Relaxed structures from a DFT study of Pd on Mo's site in free-standing monolayer 2H-MoTe2

They can include metastable forms and reference structures, such as a clean host or a free molecule. Learned potentials proposed many of the starting structures, and made any amorphous part.

A slab (Mo35PdTe72, net moment 4 μB), relaxed in HSE06:
108
Lattice="21.0747 0 0 -10.5374 18.2512 0 0 0 20" pbc="T T F"
Te -1.748 5.165 8.136
Te 1.749 5.164 8.136
Te -6.944 14.157 8.148
Te 6.944 14.156 8.147
Te -5.184 17.184 8.135
Te 5.184 17.183 8.134
Te 7.028 2.018 8.217
Te 10.538 2.032 8.202
Te 14.048 2.018 8.217
Te 5.261 5.076 8.217
Te 8.777 5.068 8.22
Te 12.298 5.068 8.22
Te 15.815 5.076 8.218
Te -3.519 8.127 8.216
Te 0 8.145 8.222
Te 3.519 8.126 8.216
Te 7.029 8.111 8.203
Te 10.538 8.116 8.219
Te 14.046 8.111 8.203
Te -5.259 11.142 8.214
Te 5.26 11.141 8.214
Te -1.749 11.158 8.201
Te 1.749 11.157 8.201
Te 8.774 11.158 8.217
Te 12.302 11.158 8.217
Te -3.483 14.178 8.221
Te 0 14.187 8.201
Te 3.483 14.177 8.22
Te -1.739 17.235 8.214
Te 1.739 17.235 8.214
Te 3.494 2.018 8.269
Te 17.581 2.018 8.269
Te 0 2.079 8.342
Te 10.538 14.218 8.259
Te -8.708 17.208 8.316
Te 8.708 17.208 8.316
Mo 10.537 0.015 10
Mo 8.788 3.029 10
Mo 12.287 3.028 10
Mo 5.294 3.056 10
Mo 15.781 3.055 10
Mo -1.78 3.273 10.001
Mo 1.781 3.271 10.001
Mo -3.484 6.097 10
Mo 0 6.107 10.001
Mo 3.485 6.097 10
Mo 7.017 6.097 10
Mo 10.538 6.085 10
Mo 14.059 6.097 10
Mo 5.283 9.12 10
Mo 8.769 9.127 10
Mo 12.307 9.127 10
Mo 15.792 9.12 10
Mo -1.764 9.151 10
Mo 1.765 9.151 10
Mo -3.496 12.148 10
Mo 3.496 12.148 10
Mo 10.538 12.148 10
Mo -7.001 12.181 10
Mo 0 12.168 10
Mo 7.001 12.181 9.999
Mo -8.614 15.092 10
Mo 8.614 15.091 9.999
Mo -5.245 15.199 10
Mo -1.731 15.204 10
Mo 1.731 15.203 10
Mo 5.245 15.199 9.999
Mo -6.808 18.157 10.001
Mo -3.511 18.221 10
Mo 3.511 18.222 10
Mo 6.808 18.155 10
Pd 10.536 18.207 10.002
Te 3.495 2.018 11.733
Te 17.581 2.017 11.731
Te 0 2.079 11.66
Te 10.537 14.219 11.739
Te -8.708 17.208 11.686
Te 8.707 17.206 11.686
Te 7.028 2.018 11.783
Te 10.538 2.032 11.797
Te 14.048 2.018 11.783
Te 5.261 5.076 11.783
Te 8.777 5.068 11.78
Te 12.298 5.068 11.78
Te 15.815 5.076 11.783
Te -3.519 8.127 11.785
Te 0 8.146 11.778
Te 3.519 8.127 11.785
Te 7.029 8.111 11.797
Te 10.538 8.116 11.781
Te 14.046 8.111 11.797
Te -5.259 11.142 11.786
Te 5.26 11.142 11.786
Te -1.749 11.158 11.799
Te 1.749 11.158 11.799
Te 8.774 11.158 11.783
Te 12.301 11.158 11.783
Te -3.483 14.178 11.779
Te 0 14.187 11.799
Te 3.483 14.178 11.779
Te -1.739 17.235 11.785
Te 1.739 17.235 11.785
Te -1.748 5.165 11.866
Te 1.749 5.165 11.865
Te -6.944 14.157 11.852
Te 6.944 14.156 11.851
Te -5.183 17.183 11.865
Te 5.183 17.183 11.865

A slab (Mo35PdTe72, net moment 2 μB), relaxed in HSE06:
108
Lattice="21.0747 0 0 -10.5374 18.2512 0 0 0 20" pbc="T T F"
Te -1.756 5.145 8.14
Te 1.778 5.176 8.118
Te 8.634 17.106 8.127
Te 5.19 17.202 8.136
Te 3.542 2.013 8.248
Te 7.032 2.01 8.224
Te 10.535 2.025 8.191
Te 14.04 2.021 8.178
Te 17.567 2.024 8.17
Te 0.064 2.186 8.173
Te 5.271 5.077 8.211
Te 8.779 5.062 8.207
Te 12.293 5.067 8.196
Te 15.808 5.078 8.181
Te -3.521 8.135 8.191
Te -0.002 8.146 8.198
Te 3.524 8.139 8.196
Te 7.03 8.109 8.196
Te 10.541 8.106 8.201
Te 14.048 8.112 8.193
Te 5.257 11.14 8.19
Te 8.784 11.141 8.208
Te 12.308 11.149 8.217
Te -5.272 11.159 8.207
Te -1.762 11.169 8.192
Te 1.746 11.163 8.19
Te 6.968 14.136 8.151
Te -7.016 14.203 8.205
Te -3.525 14.2 8.237
Te -0.013 14.193 8.193
Te 3.486 14.179 8.192
Te 10.558 14.175 8.204
Te -5.246 17.211 8.179
Te -1.753 17.231 8.204
Te 1.732 17.229 8.188
Te -8.901 17.329 8.487
Pd 20.524 0.279 9.826
Mo 15.804 3.038 9.949
Mo -1.746 3.145 9.926
Mo 6.935 18.181 9.922
Mo 10.541 0.003 9.986
Mo 8.798 3.031 9.993
Mo 12.296 3.031 9.976
Mo 5.298 3.062 10.004
Mo 1.837 3.254 9.967
Mo -3.501 6.098 9.966
Mo 0.006 6.101 9.966
Mo 3.499 6.121 9.985
Mo 7.026 6.096 9.991
Mo 10.541 6.08 9.986
Mo 14.057 6.083 9.976
Mo -1.766 9.149 9.981
Mo 1.763 9.149 9.983
Mo 5.28 9.132 9.987
Mo 8.781 9.115 9.989
Mo 12.3 9.114 9.992
Mo 15.797 9.125 9.987
Mo -7.01 12.175 10.007
Mo -3.51 12.152 9.998
Mo -0.005 12.172 9.987
Mo 3.504 12.157 9.982
Mo 7 12.156 9.982
Mo 10.542 12.154 9.997
Mo 8.722 15.071 9.961
Mo 12.329 15.098 10.048
Mo -5.292 15.221 10.024
Mo -1.74 15.212 9.998
Mo 1.741 15.205 9.98
Mo 5.254 15.201 9.963
Mo -3.5 18.209 10.007
Mo 3.501 18.234 9.966
Mo -6.843 18.217 10.061
Te 0.051 2.066 11.643
Te 14.064 2.022 11.749
Te 17.589 2.009 11.691
Te 15.819 5.056 11.747
Te 8.735 17.17 11.679
Te 7.041 2.019 11.779
Te 10.552 2.027 11.779
Te 3.521 2.069 11.774
Te -1.75 5.097 11.766
Te 5.267 5.094 11.776
Te 8.784 5.066 11.773
Te 12.303 5.061 11.763
Te 1.755 5.162 11.826
Te -3.514 8.113 11.765
Te -0.004 8.13 11.755
Te 3.518 8.138 11.775
Te 7.028 8.112 11.782
Te 10.54 8.102 11.777
Te 14.053 8.097 11.777
Te -5.262 11.139 11.787
Te 5.257 11.148 11.778
Te 8.77 11.14 11.77
Te 12.3 11.138 11.781
Te -1.752 11.155 11.785
Te 1.751 11.161 11.778
Te -3.502 14.186 11.776
Te 0.004 14.191 11.783
Te 3.501 14.191 11.758
Te 6.97 14.163 11.786
Te 10.505 14.165 11.798
Te -8.686 17.206 11.79
Te -1.728 17.232 11.79
Te 1.756 17.234 11.767
Te 5.239 17.219 11.766
Te -6.993 14.166 11.852
Te -5.184 17.205 11.882

A slab (Mo35PdTe72), relaxed in HSE06:
108
Lattice="21.0747 0 0 -10.5374 18.2512 0 0 0 20" pbc="T T F"
Te -1.746 5.122 8.135
Te 1.747 5.122 8.137
Te -5.164 17.192 8.134
Te 5.164 17.192 8.133
Te 3.545 2.036 8.239
Te 7.046 2.019 8.218
Te 10.538 2.033 8.204
Te 14.03 2.02 8.216
Te 17.532 2.034 8.243
Te 5.265 5.085 8.224
Te 8.78 5.075 8.218
Te 12.296 5.075 8.219
Te 15.81 5.085 8.223
Te -3.519 8.12 8.215
Te 0.001 8.113 8.236
Te 3.52 8.121 8.213
Te 7.032 8.121 8.205
Te 10.538 8.121 8.215
Te 14.043 8.121 8.204
Te -5.262 11.148 8.211
Te -1.75 11.149 8.202
Te 1.751 11.15 8.203
Te 5.263 11.148 8.211
Te 8.78 11.167 8.217
Te 12.295 11.167 8.219
Te -6.977 14.181 8.191
Te -3.489 14.178 8.222
Te 0 14.18 8.204
Te 3.489 14.177 8.22
Te 6.978 14.182 8.193
Te 10.538 14.225 8.226
Te -1.73 17.228 8.209
Te 1.731 17.229 8.211
Te -8.644 17.242 8.278
Te 8.646 17.242 8.276
Te 0.001 1.917 8.435
Mo 10.536 0.009 10
Mo 8.796 3.039 10
Mo 12.281 3.037 10
Mo 5.312 3.056 10
Mo 15.762 3.057 10
Mo -1.824 3.228 10
Mo 1.829 3.225 10
Mo 0 6.049 10
Mo -3.473 6.092 10
Mo 3.474 6.096 10
Mo 7.026 6.107 10
Mo 10.537 6.093 10
Mo 14.052 6.108 10
Mo -1.769 9.141 10
Mo 1.772 9.141 10
Mo 5.282 9.126 10
Mo 8.779 9.137 10
Mo 12.297 9.136 10
Mo 15.792 9.127 10
Mo -3.499 12.147 10
Mo 3.501 12.149 10
Mo -7.007 12.177 10
Mo 0 12.16 10
Mo 7.009 12.176 10
Mo 10.537 12.186 10
Mo -8.7 15.17 10
Mo -5.245 15.214 10
Mo -1.732 15.202 10
Mo 1.734 15.2 10
Mo 5.242 15.214 10
Mo 8.703 15.172 10
Pd 10.537 17.881 10
Mo -6.771 18.205 10
Mo -3.487 18.217 10
Mo 3.49 18.22 10
Mo 6.772 18.199 10
Te 0.001 1.916 11.563
Te -8.644 17.242 11.722
Te 8.646 17.241 11.724
Te 3.544 2.036 11.76
Te 7.046 2.019 11.783
Te 10.538 2.032 11.797
Te 14.03 2.02 11.784
Te 17.533 2.034 11.757
Te 5.265 5.085 11.776
Te 8.78 5.075 11.783
Te 12.296 5.075 11.781
Te 15.81 5.084 11.778
Te -3.519 8.119 11.785
Te 0.001 8.113 11.764
Te 3.52 8.12 11.787
Te 7.032 8.121 11.795
Te 10.538 8.121 11.786
Te 14.043 8.121 11.796
Te -5.262 11.148 11.789
Te -1.75 11.149 11.798
Te 1.751 11.15 11.797
Te 5.263 11.148 11.789
Te 8.781 11.167 11.783
Te 12.295 11.167 11.782
Te -6.977 14.181 11.809
Te -3.489 14.178 11.778
Te 0 14.18 11.797
Te 3.489 14.177 11.78
Te 6.978 14.182 11.807
Te 10.538 14.225 11.774
Te -1.73 17.228 11.791
Te 1.731 17.229 11.789
Te -1.746 5.122 11.864
Te 1.747 5.121 11.863
Te -5.164 17.192 11.866
Te 5.164 17.192 11.867

A slab (Mo35PdTe72, charge -1, net moment 1 μB), relaxed in r2SCAN+rVV10:
108
Lattice="21.2375 0 0 -10.6187 18.3922 0 0 0 20" pbc="T T F"
Te -1.763 5.185 8.144
Te 1.766 5.182 8.147
Te -6.991 14.264 8.124
Te 6.993 14.265 8.124
Te 3.542 2.045 8.221
Te 7.081 2.033 8.218
Te 10.62 2.046 8.203
Te 14.16 2.034 8.217
Te 17.699 2.044 8.224
Te 5.301 5.12 8.219
Te 8.848 5.11 8.211
Te 12.394 5.11 8.211
Te 15.939 5.12 8.218
Te -3.54 8.192 8.203
Te 0.002 8.198 8.222
Te 3.543 8.192 8.202
Te 7.083 8.178 8.2
Te 10.621 8.185 8.216
Te 14.158 8.178 8.2
Te -5.295 11.23 8.21
Te -1.76 11.244 8.194
Te 1.763 11.244 8.195
Te 5.299 11.23 8.211
Te 8.842 11.255 8.213
Te 12.398 11.255 8.213
Te -3.511 14.295 8.217
Te 0.001 14.297 8.197
Te 3.514 14.294 8.217
Te -5.248 17.329 8.156
Te 5.25 17.327 8.154
Te -1.752 17.367 8.202
Te 1.755 17.367 8.203
Te 0 2.099 8.323
Te 10.62 14.347 8.261
Te -8.8 17.339 8.329
Te 8.807 17.342 8.333
Pd 0.01 0.012 9.995
Mo 10.62 0.005 10
Mo 5.317 3.072 10
Mo 8.857 3.061 10
Mo 12.385 3.06 10
Mo 15.922 3.073 10
Mo 1.845 3.25 10
Mo -1.84 3.256 9.999
Mo 0.001 6.136 10
Mo 7.081 6.146 10
Mo 10.62 6.133 10.001
Mo 14.161 6.146 10.001
Mo -3.506 6.161 10
Mo 3.509 6.162 10
Mo -1.78 9.222 10
Mo 1.784 9.221 10
Mo 5.315 9.19 10
Mo 8.836 9.206 10.001
Mo 12.405 9.206 10.001
Mo 15.926 9.191 10
Mo -3.517 12.246 10
Mo 3.52 12.246 10
Mo -7.047 12.284 10
Mo 0.001 12.26 10
Mo 7.051 12.285 10
Mo 10.62 12.253 10.001
Mo -8.652 15.186 10
Mo 8.655 15.186 10
Mo -5.299 15.309 10
Mo -1.742 15.327 10
Mo 1.745 15.326 10
Mo 5.301 15.309 10
Mo -6.895 18.368 10
Mo -3.526 18.354 10
Mo 3.531 18.354 10
Mo 6.894 18.364 10
Te 0 2.095 11.673
Te 10.62 14.348 11.739
Te -8.803 17.34 11.667
Te 8.81 17.344 11.663
Te 3.541 2.044 11.778
Te 7.081 2.033 11.783
Te 10.62 2.046 11.798
Te 14.16 2.034 11.784
Te 17.7 2.043 11.776
Te 5.301 5.12 11.782
Te 8.848 5.11 11.79
Te 12.394 5.11 11.79
Te 15.94 5.12 11.782
Te -3.54 8.192 11.798
Te 0.002 8.197 11.778
Te 3.543 8.192 11.798
Te 7.083 8.178 11.801
Te 10.62 8.185 11.785
Te 14.158 8.178 11.801
Te -5.295 11.23 11.79
Te -1.76 11.244 11.806
Te 1.763 11.244 11.806
Te 5.299 11.23 11.79
Te 8.842 11.255 11.788
Te 12.398 11.255 11.788
Te -3.511 14.295 11.783
Te 0.001 14.297 11.804
Te 3.514 14.294 11.784
Te -5.248 17.329 11.844
Te 5.25 17.328 11.846
Te -1.752 17.367 11.798
Te 1.756 17.367 11.797
Te -1.763 5.184 11.855
Te 1.765 5.181 11.853
Te -6.991 14.265 11.876
Te 6.994 14.266 11.876

A slab (Mo35PdTe72, charge -1, net moment 1 μB), relaxed in r2SCAN+rVV10:
108
Lattice="21.2375 0 0 -10.6187 18.3922 0 0 0 20" pbc="T T F"
Te 17.699 2.042 8.137
Te 0.066 2.213 8.126
Te -1.772 5.183 8.119
Te 1.795 5.2 8.113
Te 6.971 14.224 8.077
Te 8.687 17.228 8.102
Te 5.218 17.327 8.117
Te 3.57 2.008 8.234
Te 7.084 2.026 8.219
Te 10.614 2.045 8.184
Te 14.145 2.038 8.161
Te 5.313 5.111 8.206
Te 8.849 5.109 8.194
Te 12.385 5.117 8.18
Te 15.927 5.124 8.165
Te -3.544 8.196 8.172
Te 0 8.202 8.183
Te 3.548 8.194 8.177
Te 7.087 8.178 8.184
Te 10.624 8.192 8.2
Te 14.155 8.188 8.181
Te -5.304 11.244 8.207
Te -1.773 11.248 8.18
Te 1.754 11.239 8.172
Te 5.291 11.217 8.184
Te 8.854 11.257 8.195
Te 12.405 11.267 8.212
Te -7.017 14.304 8.169
Te -3.534 14.307 8.233
Te -0.015 14.294 8.182
Te 3.493 14.281 8.172
Te -5.288 17.34 8.207
Te -1.765 17.362 8.194
Te 1.739 17.361 8.169
Te 10.664 14.366 8.277
Te -8.985 17.457 8.572
Pd 20.652 0.312 9.775
Mo 15.929 3.063 9.932
Mo -1.765 3.164 9.902
Mo 8.634 15.173 9.942
Mo 5.281 15.293 9.946
Mo 6.969 18.336 9.895
Mo 10.623 0 9.981
Mo 5.328 3.076 10.004
Mo 8.863 3.066 9.99
Mo 12.393 3.065 9.966
Mo 1.863 3.248 9.956
Mo -3.526 6.149 9.954
Mo 0.006 6.14 9.953
Mo 7.088 6.147 9.986
Mo 10.622 6.136 9.981
Mo 14.161 6.14 9.967
Mo 3.523 6.169 9.978
Mo -1.778 9.211 9.974
Mo 1.779 9.213 9.974
Mo 5.312 9.188 9.98
Mo 8.839 9.21 9.984
Mo 12.405 9.209 9.989
Mo 15.929 9.185 9.982
Mo -3.52 12.244 9.999
Mo 3.515 12.245 9.972
Mo -7.048 12.285 10.011
Mo -0.002 12.254 9.982
Mo 7.045 12.269 9.972
Mo 10.619 12.253 9.998
Mo -5.305 15.315 10.04
Mo -1.741 15.328 9.998
Mo 1.746 15.322 9.971
Mo -3.509 18.353 10.011
Mo 3.515 18.374 9.952
Mo -8.647 15.206 10.079
Mo -6.896 18.381 10.086
Te 0.053 2.06 11.62
Te 8.82 17.301 11.625
Te 14.177 2.038 11.74
Te 17.727 2.02 11.678
Te 15.942 5.095 11.738
Te 10.583 14.353 11.737
Te 5.279 17.346 11.746
Te 7.097 2.041 11.784
Te 10.637 2.047 11.774
Te 3.545 2.089 11.798
Te -1.763 5.122 11.755
Te 5.308 5.134 11.772
Te 8.855 5.115 11.777
Te 12.399 5.109 11.763
Te 1.766 5.185 11.81
Te -3.534 8.167 11.768
Te -0.002 8.181 11.75
Te 3.54 8.193 11.779
Te 7.083 8.182 11.783
Te 10.621 8.186 11.77
Te 14.163 8.166 11.778
Te -5.29 11.215 11.787
Te -1.756 11.229 11.789
Te 1.763 11.237 11.78
Te 5.291 11.229 11.767
Te 8.833 11.254 11.775
Te 12.393 11.252 11.788
Te -3.498 14.286 11.793
Te 0.012 14.292 11.786
Te 3.515 14.296 11.753
Te 6.977 14.261 11.828
Te -1.73 17.365 11.799
Te 1.771 17.367 11.767
Te -6.98 14.243 11.923
Te -8.676 17.29 11.852
Te -5.207 17.337 11.886

A slab (Mo35PdTe72, charge -1, net moment 3 μB), relaxed in r2SCAN+rVV10:
108
Lattice="21.2375 0 0 -10.6187 18.3922 0 0 0 20" pbc="T T F"
Te 0.061 2.208 8.138
Te -1.77 5.174 8.139
Te 1.793 5.203 8.118
Te 6.972 14.228 8.09
Te 8.708 17.237 8.137
Te 5.229 17.329 8.136
Te 3.561 2.019 8.228
Te 7.085 2.027 8.216
Te 10.617 2.044 8.191
Te 14.151 2.039 8.176
Te 17.704 2.041 8.162
Te 5.313 5.115 8.204
Te 8.85 5.109 8.198
Te 12.389 5.114 8.189
Te 15.93 5.119 8.178
Te -3.542 8.191 8.181
Te 0 8.202 8.19
Te 3.547 8.196 8.183
Te 7.087 8.178 8.187
Te 10.624 8.19 8.202
Te 14.158 8.183 8.187
Te -5.301 11.239 8.207
Te -1.77 11.247 8.186
Te 1.755 11.241 8.179
Te 5.291 11.22 8.19
Te 8.851 11.254 8.197
Te 12.404 11.264 8.211
Te -7.012 14.298 8.155
Te -3.531 14.305 8.23
Te -0.013 14.297 8.187
Te 3.495 14.284 8.183
Te -5.277 17.339 8.191
Te -1.765 17.365 8.2
Te 1.743 17.363 8.18
Te 10.655 14.358 8.272
Te -8.968 17.447 8.554
Pd 20.662 0.318 9.825
Mo -1.757 3.158 9.927
Mo 6.972 18.338 9.924
Mo 10.622 0.002 9.989
Mo 5.329 3.078 9.998
Mo 8.862 3.063 9.993
Mo 12.393 3.064 9.977
Mo 15.931 3.064 9.952
Mo 1.857 3.256 9.964
Mo -3.527 6.147 9.968
Mo 0.01 6.145 9.965
Mo 7.086 6.147 9.988
Mo 10.623 6.135 9.986
Mo 14.163 6.138 9.977
Mo 3.526 6.168 9.982
Mo -1.777 9.211 9.981
Mo 1.777 9.214 9.981
Mo 5.313 9.19 9.985
Mo 8.84 9.209 9.987
Mo 12.406 9.206 9.991
Mo 15.93 9.185 9.987
Mo -3.521 12.244 10
Mo 3.516 12.246 9.98
Mo -7.045 12.283 10.007
Mo -0.002 12.257 9.988
Mo 7.047 12.267 9.979
Mo 10.617 12.25 9.998
Mo 8.639 15.178 9.951
Mo -5.307 15.319 10.031
Mo -1.744 15.328 10.001
Mo 1.746 15.322 9.98
Mo 5.281 15.293 9.961
Mo -3.521 18.357 10.01
Mo 3.518 18.375 9.966
Mo -8.645 15.2 10.059
Mo -6.893 18.377 10.057
Te 17.727 2.024 11.705
Te 0.066 2.079 11.654
Te 10.594 14.353 11.732
Te 8.812 17.299 11.654
Te 7.091 2.041 11.786
Te 10.633 2.048 11.782
Te 14.174 2.038 11.755
Te 3.545 2.078 11.784
Te -1.761 5.128 11.768
Te 5.309 5.129 11.774
Te 8.853 5.114 11.779
Te 12.397 5.109 11.771
Te 15.941 5.099 11.754
Te 1.773 5.192 11.82
Te -3.534 8.17 11.777
Te -0.001 8.185 11.761
Te 3.542 8.194 11.783
Te 7.084 8.181 11.786
Te 10.621 8.185 11.774
Te 14.162 8.169 11.784
Te -5.292 11.218 11.789
Te -1.759 11.232 11.793
Te 1.762 11.238 11.787
Te 5.292 11.228 11.773
Te 8.835 11.252 11.779
Te 12.395 11.252 11.786
Te -3.506 14.29 11.791
Te 0.007 14.294 11.792
Te 3.513 14.294 11.764
Te 6.982 14.259 11.836
Te -8.717 17.303 11.824
Te 5.275 17.344 11.765
Te -1.741 17.367 11.799
Te 1.768 17.367 11.777
Te -6.984 14.246 11.91
Te -5.232 17.338 11.882

A slab (Mo35PdTe72, charge -1, net moment 1 μB), relaxed in r2SCAN+rVV10:
108
Lattice="21.2375 0 0 -10.6187 18.3922 0 0 0 20" pbc="T T F"
Te 0.063 2.23 8.123
Te -1.771 5.191 8.123
Te 1.794 5.213 8.109
Te 7 14.234 8.112
Te 8.722 17.223 8.135
Te 5.237 17.331 8.127
Te 3.566 2.021 8.22
Te 7.085 2.022 8.219
Te 10.617 2.04 8.19
Te 14.153 2.035 8.173
Te 17.709 2.038 8.153
Te 5.312 5.114 8.202
Te 8.849 5.103 8.199
Te 12.389 5.109 8.19
Te 15.934 5.119 8.172
Te -3.542 8.198 8.18
Te 0.002 8.211 8.187
Te 3.549 8.202 8.182
Te 7.085 8.174 8.19
Te 10.624 8.179 8.2
Te 14.161 8.178 8.186
Te -5.3 11.241 8.2
Te 1.758 11.249 8.181
Te 5.293 11.222 8.186
Te 8.849 11.24 8.205
Te 12.409 11.248 8.219
Te -1.77 11.254 8.187
Te -7.048 14.31 8.189
Te -3.545 14.31 8.239
Te -0.013 14.301 8.189
Te 3.509 14.289 8.188
Te 10.659 14.303 8.24
Te -5.289 17.343 8.188
Te -1.769 17.365 8.204
Te 1.746 17.363 8.183
Te -9.005 17.468 8.544
Pd 20.673 0.328 9.791
Mo 15.936 3.062 9.944
Mo -1.755 3.177 9.909
Mo 6.988 18.328 9.912
Mo 10.622 0.002 9.99
Mo 5.328 3.077 9.996
Mo 8.864 3.059 9.994
Mo 12.394 3.057 9.976
Mo 1.868 3.266 9.953
Mo -3.524 6.148 9.962
Mo 0.008 6.149 9.957
Mo 7.084 6.14 9.988
Mo 10.622 6.129 9.986
Mo 14.169 6.132 9.975
Mo 3.524 6.172 9.978
Mo -5.307 9.19 9.986
Mo -1.775 9.217 9.979
Mo 1.779 9.219 9.98
Mo 5.312 9.195 9.985
Mo 8.843 9.192 9.989
Mo 12.405 9.188 9.993
Mo -3.527 12.241 10.001
Mo 3.524 12.247 9.981
Mo 10.618 12.24 10.004
Mo -7.034 12.272 10.009
Mo -0.002 12.263 9.989
Mo 7.04 12.258 9.983
Mo 8.719 15.147 9.959
Mo -5.325 15.335 10.034
Mo -1.747 15.329 10.003
Mo 1.75 15.323 9.982
Mo 5.297 15.312 9.961
Mo -3.531 18.352 10.013
Mo 3.531 18.372 9.964
Mo -8.736 15.19 10.077
Mo -6.91 18.378 10.053
Te 0.068 2.082 11.629
Te 8.844 17.303 11.636
Te 17.74 2.023 11.687
Te 15.947 5.094 11.749
Te 7.088 2.039 11.785
Te 10.635 2.045 11.784
Te 14.182 2.037 11.751
Te 3.541 2.081 11.779
Te -1.758 5.131 11.764
Te 5.305 5.129 11.772
Te 8.852 5.109 11.78
Te 12.401 5.104 11.768
Te 1.771 5.195 11.814
Te -3.533 8.171 11.772
Te 0 8.187 11.757
Te 3.542 8.196 11.782
Te 7.081 8.174 11.785
Te 10.622 8.174 11.779
Te 14.168 8.161 11.783
Te -5.289 11.216 11.797
Te -1.758 11.236 11.794
Te 1.765 11.243 11.786
Te 5.293 11.229 11.781
Te 8.83 11.235 11.779
Te 12.403 11.234 11.783
Te -3.519 14.294 11.787
Te 0.008 14.298 11.794
Te 3.527 14.3 11.761
Te 7.004 14.266 11.821
Te 10.586 14.287 11.787
Te -8.752 17.304 11.818
Te -1.745 17.367 11.8
Te 1.775 17.368 11.775
Te 5.294 17.352 11.766
Te -7.009 14.247 11.891
Te -5.251 17.344 11.886

A slab (Mo35PdTe72, charge -1, net moment 1 μB), relaxed in HSE06:
108
Lattice="21.0747 0 0 -10.5374 18.2512 0 0 0 20" pbc="T T F"
Te -1.748 5.159 8.144
Te 1.748 5.159 8.145
Te -6.931 14.147 8.125
Te 6.931 14.148 8.124
Te 3.507 2.023 8.243
Te 7.023 2.016 8.223
Te 10.537 2.029 8.207
Te 14.051 2.015 8.223
Te 17.568 2.023 8.244
Te 5.256 5.081 8.223
Te 8.777 5.067 8.218
Te 12.298 5.067 8.218
Te 15.818 5.081 8.223
Te -3.515 8.132 8.209
Te 0 8.144 8.226
Te 3.515 8.132 8.209
Te 7.026 8.111 8.204
Te 10.537 8.118 8.223
Te 14.049 8.111 8.204
Te -5.254 11.14 8.217
Te 5.254 11.141 8.217
Te -1.748 11.159 8.2
Te 1.748 11.159 8.2
Te 8.77 11.161 8.218
Te 12.305 11.161 8.218
Te -3.482 14.181 8.221
Te 0 14.187 8.203
Te 3.482 14.181 8.222
Te -5.205 17.187 8.159
Te -1.74 17.233 8.21
Te 1.74 17.233 8.21
Te 5.205 17.187 8.157
Te -0.001 2.094 8.324
Te 10.537 14.227 8.28
Te -8.745 17.195 8.337
Te 8.747 17.198 8.341
Pd 0.006 0.03 10.001
Mo 10.537 0.006 10
Mo 8.787 3.032 10
Mo 12.288 3.032 10
Mo 5.281 3.053 10
Mo 15.793 3.054 10
Mo -1.814 3.26 10
Mo 1.815 3.258 10
Mo -3.482 6.118 10
Mo 0 6.105 10
Mo 3.483 6.118 10
Mo 7.022 6.097 10
Mo 10.537 6.081 10
Mo 14.053 6.097 10
Mo 5.275 9.117 10
Mo 8.764 9.13 10
Mo 12.311 9.13 10
Mo 15.8 9.117 10
Mo -1.768 9.155 9.999
Mo 1.768 9.155 10
Mo 10.537 12.139 10
Mo -6.993 12.184 10
Mo -3.49 12.151 10
Mo 0 12.166 10
Mo 3.49 12.151 10
Mo 6.993 12.184 10
Mo -8.569 15.058 10
Mo 8.569 15.057 10
Mo -5.252 15.183 10
Mo -1.73 15.207 10
Mo 1.73 15.207 10
Mo 5.252 15.184 10
Mo -6.844 18.196 10
Mo -3.503 18.213 10
Mo 3.503 18.212 10
Mo 6.84 18.195 10
Te -0.001 2.095 11.676
Te 10.537 14.226 11.721
Te -8.745 17.195 11.663
Te 8.747 17.198 11.659
Te 3.507 2.023 11.757
Te 7.023 2.016 11.776
Te 10.537 2.029 11.792
Te 14.051 2.016 11.776
Te 17.568 2.024 11.756
Te 5.257 5.081 11.776
Te 8.777 5.067 11.781
Te 12.298 5.067 11.781
Te 15.818 5.081 11.776
Te -3.515 8.132 11.79
Te 0 8.144 11.773
Te 3.515 8.132 11.79
Te 7.026 8.111 11.795
Te 10.537 8.118 11.776
Te 14.049 8.111 11.795
Te -5.254 11.14 11.782
Te 5.254 11.14 11.782
Te -1.748 11.159 11.799
Te 1.748 11.159 11.799
Te 8.77 11.161 11.781
Te 12.305 11.161 11.781
Te -3.482 14.181 11.778
Te 0 14.187 11.796
Te 3.482 14.181 11.778
Te -5.205 17.187 11.841
Te -1.74 17.233 11.789
Te 1.74 17.233 11.789
Te 5.204 17.187 11.842
Te -1.749 5.159 11.855
Te 1.748 5.159 11.854
Te -6.931 14.147 11.875
Te 6.931 14.147 11.876
